Relaxed structures: R-3c RhF3(10-14) on P2/c MgWO4(110)

1 cell of RhF3(10-14) on 1 of MgWO4(110), with [1-210] along [001]; the film is strained by +2.1% and +1.4% in the plane and −0.9% along its normal. The learned potential PET-MAD placed the film on the substrate, for up to three pairs of terminations. DFT then relaxed up to 6 Å on each side of the interface, with the rest of the substrate held and the rest of the film rigid, and the same atoms of each slab alone.

The interface (54 F, 12 Mg, 48 O, 18 Rh and 12 W atoms), relaxed in r2SCAN+rVV10:
144
Lattice="4.9077 0 0 -0.0356 7.3233 0 0 0 60.48" pbc="T T F"
O 3.62 5.766 7.325
O 4.141 1.623 7.412
Mg 3.893 3.64 7.984
W 3.621 0.046 8.132
O 1.949 0.399 8.522
O 0.702 4.314 8.624
O 2.916 3.335 9.727
O 4.423 7.082 9.695
W 1.337 4.274 10.269
Mg 1.281 0.541 10.392
O 2.045 5.898 10.529
O 0.424 2.377 10.561
O 4.675 4.605 11.31
O 3.01 1.111 11.396
W 3.785 2.708 11.616
Mg 3.738 6.408 11.558
O 2.236 3.671 12.107
O 0.565 0.013 12.279
O 4.506 2.607 13.252
O 2.833 6.281 13.389
Mg 1.298 3.538 13.945
W 1.28 7.255 13.899
O 2.052 1.552 14.122
O 0.379 5.346 14.159
O 4.671 0.247 14.954
O 2.998 4.041 14.991
Mg 3.752 2.055 15.168
W 3.734 5.661 15.213
O 2.182 6.636 15.724
O 0.544 2.985 15.861
O 4.47 5.57 16.846
O 2.833 1.92 16.983
W 1.28 2.894 17.494
Mg 1.262 6.501 17.539
O 2.016 4.515 17.716
O 0.379 0.985 17.753
O 4.636 3.209 18.548
O 2.963 7.003 18.585
W 3.734 1.3 18.807
Mg 3.716 5.017 18.762
O 2.182 2.275 19.318
O 0.509 5.948 19.455
O 4.47 1.209 20.441
O 2.797 4.882 20.578
Mg 1.262 2.14 21.134
W 1.245 5.857 21.088
O 2.016 0.154 21.31
O 0.343 3.948 21.348
O 4.6 6.172 22.142
O 2.963 2.642 22.179
Mg 3.716 0.657 22.356
W 3.699 4.263 22.402
O 2.146 5.237 22.912
O 0.509 1.587 23.049
O 4.422 4.171 24.035
O 2.807 0.518 24.202
W 1.242 1.429 24.665
Mg 1.239 5.093 24.74
O 1.946 3.073 24.936
O 0.343 6.906 24.921
O 4.617 1.791 25.759
O 2.929 5.611 25.824
Mg 3.609 3.589 25.922
W 3.724 7.216 26.087
O 2.244 0.849 26.639
O 0.373 4.425 26.663
O 4.684 7.058 27.543
O 2.737 3.629 27.836
W 1.045 3.892 28.21
Mg 1.433 0.398 28.49
O 0.261 2.325 28.708
F 2.753 6.228 28.877
O 0.608 5.072 29.485
F 2.542 1.474 29.607
F 0.01 0.301 30.316
Rh 4.143 2.159 30.447
Rh 3.96 5.817 30.421
F 3.242 3.964 30.524
F 0.86 2.902 31.302
F 2.397 6.608 31.35
F -0.015 5.432 32.146
F 3.286 1.801 32.218
F 0.839 0.669 33.039
Rh 1.638 2.5 33.071
F 2.4 4.339 33.089
Rh 1.586 6.16 33.072
F 4.891 3.196 33.918
F 3.231 6.861 33.923
F 2.417 2.106 34.84
F 0.795 5.768 34.84
F 4.865 0.982 35.676
Rh 4.068 2.811 35.679
F 3.269 4.638 35.68
Rh 4.051 6.471 35.679
F 0.814 3.509 36.517
F 2.396 7.17 36.516
F 3.265 2.445 37.45
F 4.852 6.107 37.45
F 0.831 1.315 38.291
Rh 1.613 3.148 38.289
F 2.392 4.983 38.286
Rh 1.595 6.812 38.29
F 3.284 0.187 39.128
F 4.866 3.847 39.127
F 2.414 2.785 40.061
F 0.792 6.446 40.061
F 4.862 1.661 40.897
Rh 4.064 3.489 40.9
F 3.265 5.316 40.902
Rh 4.047 7.149 40.9
F 2.428 0.525 41.738
F 0.811 4.188 41.739
F 3.262 3.124 42.672
F 4.848 6.785 42.672
Rh 1.627 0.167 43.511
F 0.828 1.994 43.512
Rh 1.61 3.827 43.511
F 2.389 5.662 43.508
F 3.28 0.865 44.349
F 4.863 4.526 44.349
F 2.411 3.463 45.283
F 0.788 7.125 45.283
Rh 4.08 0.505 46.122
F 4.859 2.339 46.118
Rh 4.061 4.168 46.122
F 3.262 5.995 46.123
F 2.425 1.203 46.959
F 0.807 4.866 46.96
F 4.894 0.138 47.887
F 3.256 3.79 47.889
Rh 1.625 0.84 48.743
Rh 1.61 4.514 48.732
F 2.386 6.344 48.736
F 0.835 2.675 48.763
F 3.272 1.57 49.595
F 4.881 5.215 49.58
F 0.816 0.457 50.494
F 2.38 4.18 50.539
Rh 4.036 1.195 51.352
F 4.84 3.006 51.44
Rh 4.031 4.811 51.388
F 3.266 6.666 51.473
F 2.58 1.776 52.365
F 3.36 4.629 53.113

The strained slab of R-3c RhF3(10-14) alone (54 F and 18 Rh atoms), relaxed in r2SCAN+rVV10:
72
Lattice="4.9077 0 0 -0.0356 7.3233 0 0 0 38.4" pbc="T T F"
F 3.361 5.998 7.01
F 2.522 1.528 7.806
F 4.825 0.31 8.716
F 3.257 3.959 8.712
Rh 4.026 5.808 8.741
Rh 4.017 2.12 8.77
F 0.801 2.867 9.62
F 2.381 6.431 9.564
F 3.288 1.777 10.525
F 4.872 5.433 10.56
F 0.861 0.644 11.342
Rh 1.629 2.486 11.358
F 2.407 4.312 11.381
Rh 1.613 6.132 11.372
F -0.009 3.186 12.212
F 3.26 6.866 12.212
F 2.434 2.118 13.138
F 0.812 5.779 13.138
F 4.882 0.994 13.974
Rh 4.085 2.822 13.977
F 3.286 4.649 13.979
Rh 4.067 6.482 13.977
F 0.831 3.52 14.816
F 2.413 7.181 14.815
F 3.282 2.457 15.749
F 4.869 6.118 15.749
F 0.848 1.326 16.589
Rh 1.63 3.16 16.588
F 2.409 4.995 16.584
Rh 1.611 6.823 16.588
F 3.301 0.198 17.426
F 4.883 3.859 17.425
F 2.431 2.796 18.36
F 0.809 6.457 18.36
F 4.879 1.672 19.195
Rh 4.081 3.501 19.199
F 3.282 5.327 19.2
Rh 4.064 7.161 19.198
F 2.445 0.536 20.036
F 0.827 4.199 20.037
F 3.279 3.135 20.97
F 4.865 6.797 20.97
Rh 1.644 0.178 21.809
F 0.845 2.005 21.811
Rh 1.627 3.838 21.809
F 2.405 5.673 21.806
F 3.297 0.876 22.648
F 4.879 4.537 22.647
F 2.428 3.474 23.581
F 0.805 7.136 23.581
Rh 4.096 0.516 24.42
F 4.875 2.351 24.417
Rh 4.078 4.179 24.42
F 3.279 6.006 24.421
F 2.442 1.215 25.258
F 0.824 4.877 25.258
F 0.004 0.149 26.185
F 3.273 3.801 26.187
Rh 1.642 0.851 27.041
Rh 1.627 4.525 27.03
F 2.403 6.356 27.034
F 0.852 2.686 27.061
F 3.288 1.581 27.894
F -0.01 5.226 27.878
F 0.833 0.468 28.793
F 2.397 4.191 28.838
Rh 4.053 1.206 29.65
F 4.857 3.018 29.738
Rh 4.048 4.822 29.686
F 3.283 6.677 29.771
F 2.597 1.788 30.663
F 3.377 4.64 31.411

The interface (54 F, 12 Mg, 48 O, 18 Rh and 12 W atoms), relaxed in r2SCAN+rVV10:
144
Lattice="4.9077 0 0 -0.0356 7.3233 0 0 0 60.48" pbc="T T F"
O 3.62 5.766 7.537
O 4.141 1.623 7.625
Mg 3.893 3.64 8.196
W 3.621 0.046 8.345
O 1.949 0.399 8.735
O 0.702 4.314 8.836
O 2.916 3.335 9.94
O 4.423 7.082 9.908
W 1.337 4.274 10.481
Mg 1.281 0.541 10.605
O 2.045 5.898 10.741
O 0.424 2.377 10.773
O 4.675 4.605 11.523
O 3.01 1.111 11.608
W 3.785 2.708 11.828
Mg 3.738 6.408 11.771
O 2.236 3.671 12.319
O 0.565 0.013 12.492
O 4.506 2.607 13.465
O 2.833 6.281 13.601
W 1.28 7.255 14.112
Mg 1.298 3.538 14.158
O 2.052 1.552 14.334
O 0.379 5.346 14.372
O 4.671 0.247 15.166
O 2.998 4.041 15.203
Mg 3.752 2.055 15.38
W 3.734 5.661 15.426
O 2.182 6.636 15.936
O 0.544 2.985 16.073
O 4.47 5.57 17.059
O 2.833 1.92 17.196
W 1.28 2.894 17.706
Mg 1.262 6.501 17.752
O 2.016 4.515 17.929
O 0.379 0.985 17.966
O 4.636 3.209 18.76
O 2.963 7.003 18.798
W 3.734 1.3 19.02
Mg 3.716 5.017 18.974
O 2.182 2.275 19.531
O 0.509 5.948 19.667
O 4.47 1.209 20.653
O 2.797 4.882 20.79
Mg 1.262 2.14 21.346
W 1.245 5.857 21.301
O 2.016 0.154 21.523
O 0.343 3.948 21.56
O 2.963 2.642 22.392
O 4.6 6.172 22.355
Mg 3.716 0.657 22.569
W 3.699 4.263 22.614
O 2.146 5.237 23.125
O 0.509 1.587 23.262
O 4.435 4.18 24.245
O 2.79 0.52 24.396
W 1.241 1.456 24.888
Mg 1.245 5.108 24.949
O 1.955 3.091 25.129
O 0.319 6.901 25.172
O 4.604 1.799 25.965
O 2.925 5.607 26.029
Mg 3.67 3.6 26.108
W 3.685 7.225 26.282
O 2.164 0.854 26.78
O 0.435 4.457 26.921
O 4.459 7.131 27.848
O 2.797 3.561 27.914
W 1.248 4.137 28.451
Mg 1.325 0.516 28.583
O 0.587 2.511 29.097
O 1.809 5.834 29.092
F 2.63 1.244 29.91
F 4.629 4.844 29.878
F 0.386 0.222 30.691
Rh 1.18 2.061 30.95
F 1.997 3.89 30.886
Rh 1.138 5.71 30.95
F 4.441 2.803 31.807
F 2.774 6.465 31.793
F 1.96 1.641 32.745
F 0.34 5.393 32.762
F 4.405 0.577 33.533
F 2.805 4.231 33.545
Rh 3.604 2.401 33.559
Rh 3.579 6.073 33.565
F 0.334 3.124 34.401
F 1.935 6.785 34.406
F 2.795 2.03 35.325
F 4.382 5.691 35.325
F 0.361 0.9 36.166
Rh 1.143 2.733 36.164
F 1.922 4.568 36.161
Rh 1.125 6.396 36.164
F 4.396 3.432 37.002
F 2.778 7.095 37.003
F 1.944 2.369 37.936
F 0.322 6.031 37.936
F 4.392 1.245 38.772
Rh 3.595 3.074 38.775
F 2.796 4.901 38.776
Rh 3.578 6.734 38.775
F 1.958 0.109 39.613
F 0.341 3.772 39.613
F 2.792 2.708 40.547
F 4.379 6.37 40.547
F 0.358 1.578 41.387
Rh 1.14 3.412 41.386
F 1.919 5.246 41.382
Rh 1.121 7.075 41.386
F 2.811 0.45 42.224
F 4.393 4.11 42.223
F 1.941 3.048 43.157
F 0.319 6.709 43.157
Rh 3.61 0.089 43.996
F 4.389 1.924 43.993
Rh 3.591 3.752 43.997
F 2.792 5.579 43.998
F 1.955 0.788 44.834
F 0.337 4.451 44.835
F 2.789 3.387 45.768
F 4.375 7.049 45.768
Rh 1.154 0.43 46.607
F 0.355 2.257 46.609
Rh 1.137 4.09 46.607
F 1.915 5.925 46.604
F 2.807 1.128 47.446
F 4.389 4.789 47.445
F 0.337 0.055 48.372
F 1.957 3.715 48.371
Rh 3.602 0.749 49.231
F 4.384 2.584 49.241
Rh 3.598 4.412 49.231
F 2.797 6.238 49.24
F 1.951 1.465 50.092
F 0.337 5.13 50.097
F 4.412 0.371 50.974
F 2.79 4.037 50.975
Rh 1.167 1.116 51.851
Rh 1.126 4.779 51.852
F 0.36 2.934 51.96
F 1.915 6.603 51.953
F 2.569 1.742 52.926
F 4.632 5.399 52.928

The strained slab of R-3c RhF3(10-14) alone (54 F and 18 Rh atoms), relaxed in r2SCAN+rVV10:
72
Lattice="4.9077 0 0 -0.0356 7.3233 0 0 0 38.4" pbc="T T F"
F 2.614 1.389 7.748
F 4.571 5.047 7.747
F 0.375 0.199 8.706
F 1.916 3.868 8.703
Rh 1.167 2.024 8.77
Rh 1.107 5.685 8.772
F 4.406 2.785 9.624
F 2.773 6.451 9.625
F 1.937 1.703 10.518
F 0.338 5.367 10.52
F 4.395 0.591 11.356
Rh 3.591 2.417 11.358
F 2.804 4.246 11.354
Rh 3.589 6.079 11.359
F 0.325 3.116 12.215
F 1.946 6.777 12.214
F 2.797 2.031 13.14
F 4.384 5.693 13.14
F 0.363 0.901 13.98
Rh 1.145 2.735 13.979
F 1.924 4.57 13.976
Rh 1.127 6.398 13.979
F 4.398 3.434 14.817
F 2.78 7.096 14.817
F 1.946 2.371 15.751
F 0.324 6.032 15.751
F 4.394 1.247 16.586
Rh 3.597 3.076 16.59
F 2.798 4.902 16.591
Rh 3.58 6.736 16.59
F 1.961 0.111 17.427
F 0.343 3.774 17.428
F 2.794 2.71 18.361
F 4.381 6.372 18.361
F 0.36 1.58 19.202
Rh 1.142 3.413 19.2
F 1.921 5.248 19.197
Rh 1.123 7.077 19.2
F 2.813 0.451 20.039
F 4.395 4.112 20.038
F 1.943 3.049 20.972
F 0.321 6.711 20.972
Rh 3.612 0.091 21.811
F 4.391 1.926 21.808
Rh 3.594 3.754 21.811
F 2.795 5.581 21.813
F 1.957 0.79 22.649
F 0.34 4.452 22.649
F 2.791 3.388 23.583
F 4.378 7.05 23.583
Rh 1.156 0.432 24.422
F 0.357 2.258 24.423
Rh 1.139 4.092 24.422
F 1.918 5.927 24.418
F 2.809 1.13 25.26
F 4.392 4.791 25.259
F 0.339 0.056 26.187
F 1.959 3.716 26.185
Rh 3.604 0.751 27.046
Rh 3.6 4.414 27.046
F 4.386 2.586 27.056
F 2.799 6.24 27.054
F 1.953 1.466 27.906
F 0.339 5.132 27.911
F 4.414 0.372 28.788
F 2.793 4.039 28.79
Rh 1.169 1.118 29.666
Rh 1.128 4.78 29.666
F 0.363 2.935 29.774
F 1.918 6.605 29.768
F 2.571 1.744 30.74
F 4.634 5.401 30.743

The interface (54 F, 12 Mg, 48 O, 18 Rh and 12 W atoms), relaxed in r2SCAN+rVV10:
144
Lattice="4.9077 0 0 -0.0356 7.3233 0 0 0 60.48" pbc="T T F"
O 0.696 4.562 7.011
O 2.887 3.343 8.249
W 1.377 4.323 8.544
O 2.064 6.041 8.9
O 0.525 2.422 8.953
Mg 1.477 0.68 9.11
O 4.712 4.629 9.729
O 3.265 1.077 9.764
W 3.843 2.811 10.046
Mg 3.684 6.301 10.138
O 2.331 3.688 10.652
O 0.55 7.303 10.764
O 4.561 2.617 11.694
O 2.819 6.275 11.912
Mg 1.321 3.545 12.393
W 1.272 7.258 12.415
O 2.065 1.538 12.601
O 0.365 5.347 12.657
O 4.671 0.247 13.452
O 2.998 4.041 13.49
Mg 3.752 2.055 13.666
W 3.734 5.661 13.712
O 2.182 6.636 14.222
O 0.544 2.985 14.359
O 4.47 5.57 15.345
O 2.833 1.92 15.482
W 1.28 2.894 15.992
Mg 1.262 6.501 16.038
O 2.016 4.515 16.215
O 0.379 0.985 16.252
O 4.636 3.209 17.047
O 2.963 7.003 17.084
W 3.734 1.3 17.306
Mg 3.716 5.017 17.261
O 2.182 2.275 17.817
O 0.509 5.948 17.954
O 4.47 1.209 18.939
O 2.797 4.882 19.076
Mg 1.262 2.14 19.633
W 1.245 5.857 19.587
O 2.016 0.154 19.809
O 0.343 3.948 19.846
O 4.6 6.172 20.641
O 2.963 2.642 20.678
Mg 3.716 0.657 20.855
W 3.699 4.263 20.901
O 2.146 5.237 21.411
O 0.509 1.587 21.548
O 4.434 4.172 22.534
O 2.797 0.521 22.671
W 1.245 1.496 23.181
Mg 1.227 5.102 23.227
O 1.981 3.117 23.403
O 0.308 6.91 23.441
O 4.61 1.809 24.249
O 2.925 5.609 24.288
Mg 3.654 3.602 24.479
W 3.672 7.221 24.512
O 2.16 0.884 24.996
O 0.451 4.543 25.134
O 4.381 7.135 26.155
O 2.749 3.505 26.341
W 1.174 4.413 26.748
Mg 1.266 0.749 26.798
O 1.841 6.071 26.976
O 0.381 2.527 27.068
O 4.588 4.722 27.847
O 2.906 1.26 27.868
Mg 3.478 6.449 28.051
W 3.753 2.808 28.219
O 2.346 3.837 28.847
F 4.695 0.01 29.236
F 2.185 6.452 29.568
O 4.692 2.669 29.74
F 2.523 1.662 30.788
Rh 3.203 3.538 30.763
F 4.138 5.327 30.818
Rh 3.454 7.197 30.835
F 1.626 4.323 31.693
F 0.088 0.709 31.772
F 4.072 3.206 32.534
F 2.462 6.846 32.528
F 1.652 2.08 33.447
Rh 0.821 3.895 33.44
F 0.054 5.735 33.443
Rh 0.896 0.241 33.466
F 4.15 0.925 34.313
F 2.471 4.576 34.303
F 0.053 3.486 35.226
F 1.639 7.148 35.226
Rh 3.325 0.529 36.065
F 2.526 2.356 36.066
Rh 3.308 4.19 36.065
F 4.087 6.024 36.061
F 0.071 1.228 36.903
F 1.654 4.889 36.902
F 2.523 0.164 37.836
F 4.109 3.826 37.836
Rh 0.871 0.867 38.675
F 1.65 2.702 38.672
Rh 0.852 4.53 38.675
F 0.053 6.357 38.677
F 4.124 1.566 39.513
F 2.506 5.229 39.514
F 1.672 0.503 40.447
F 0.05 4.165 40.447
Rh 3.322 1.208 41.286
F 2.523 3.035 41.288
Rh 3.305 4.868 41.286
F 4.084 6.703 41.283
F 0.068 1.906 42.124
F 1.65 5.567 42.124
F 2.519 0.842 43.058
F 4.106 4.504 43.058
Rh 0.867 1.546 43.897
F 1.646 3.381 43.893
Rh 0.849 5.209 43.897
F 0.05 7.036 43.898
F 4.12 2.245 44.734
F 2.503 5.907 44.735
F 1.668 1.182 45.669
F 0.046 4.843 45.668
F 4.116 0.058 46.504
Rh 3.319 1.887 46.508
F 2.52 3.713 46.509
Rh 3.302 5.547 46.507
F 0.065 2.585 47.346
F 1.647 6.246 47.345
F 2.518 1.513 48.27
F 4.103 5.169 48.27
F 0.087 0.401 49.124
Rh 0.875 2.232 49.115
F 1.641 4.07 49.123
Rh 0.836 5.894 49.114
F 4.179 2.948 50.006
F 2.434 6.612 50.011
F 1.656 1.849 50.907
F 0.059 5.502 50.904
F 4.12 0.642 51.826
Rh 3.304 2.454 51.781
F 2.525 4.297 51.826
Rh 3.324 6.115 51.78
F 2.533 2.108 53.437
F 4.12 5.775 53.427

The strained slab of R-3c RhF3(10-14) alone (54 F and 18 Rh atoms), relaxed in r2SCAN+rVV10:
72
Lattice="4.9077 0 0 -0.0356 7.3233 0 0 0 38.4" pbc="T T F"
F 4.125 0.334 7.069
F 2.455 3.995 7.074
F 2.514 1.777 8.693
Rh 3.259 3.627 8.716
F 4.058 5.446 8.693
Rh 3.296 7.289 8.716
F 0.062 0.534 9.584
F 1.617 4.191 9.581
F 4.141 3.123 10.495
F 2.421 6.789 10.499
Rh 0.842 0.168 11.374
F 1.627 2 11.372
Rh 0.845 3.829 11.373
F 0.042 5.654 11.37
F 4.104 0.896 12.213
F 2.488 4.558 12.214
F 0.033 3.48 13.139
F 1.62 7.142 13.139
Rh 3.306 0.523 13.978
F 2.507 2.35 13.979
Rh 3.289 4.183 13.978
F 4.068 6.018 13.974
F 0.052 1.221 14.816
F 1.634 4.882 14.815
F 2.503 0.157 15.749
F 4.09 3.819 15.749
Rh 0.851 0.861 16.588
F 1.63 2.696 16.585
Rh 0.832 4.524 16.588
F 0.033 6.351 16.59
F 4.104 1.56 17.426
F 2.486 5.222 17.427
F 1.652 0.497 18.36
F 0.03 4.158 18.36
Rh 3.302 1.202 19.199
F 2.503 3.028 19.201
Rh 3.285 4.862 19.199
F 4.064 6.697 19.196
F 0.048 1.9 20.038
F 1.63 5.561 20.037
F 2.5 0.836 20.971
F 4.086 4.498 20.971
Rh 0.848 1.539 21.81
F 1.627 3.374 21.807
Rh 0.829 5.202 21.81
F 0.03 7.029 21.811
F 4.1 2.238 22.648
F 2.483 5.901 22.648
F 1.649 1.175 23.582
F 0.026 4.837 23.582
F 4.097 0.052 24.417
Rh 3.299 1.88 24.421
F 2.5 3.707 24.422
Rh 3.282 5.54 24.42
F 0.045 2.578 25.259
F 1.627 6.239 25.258
F 2.498 1.506 26.183
F 4.083 5.163 26.183
F 0.067 0.394 27.037
Rh 0.855 2.225 27.028
F 1.621 4.064 27.036
Rh 0.817 5.888 27.027
F 4.159 2.941 27.919
F 2.415 6.606 27.924
F 1.636 1.842 28.82
F 0.039 5.496 28.817
F 4.101 0.635 29.739
Rh 3.284 2.447 29.694
F 2.505 4.29 29.739
Rh 3.304 6.109 29.693
F 4.1 5.769 31.34
F 2.514 2.102 31.35
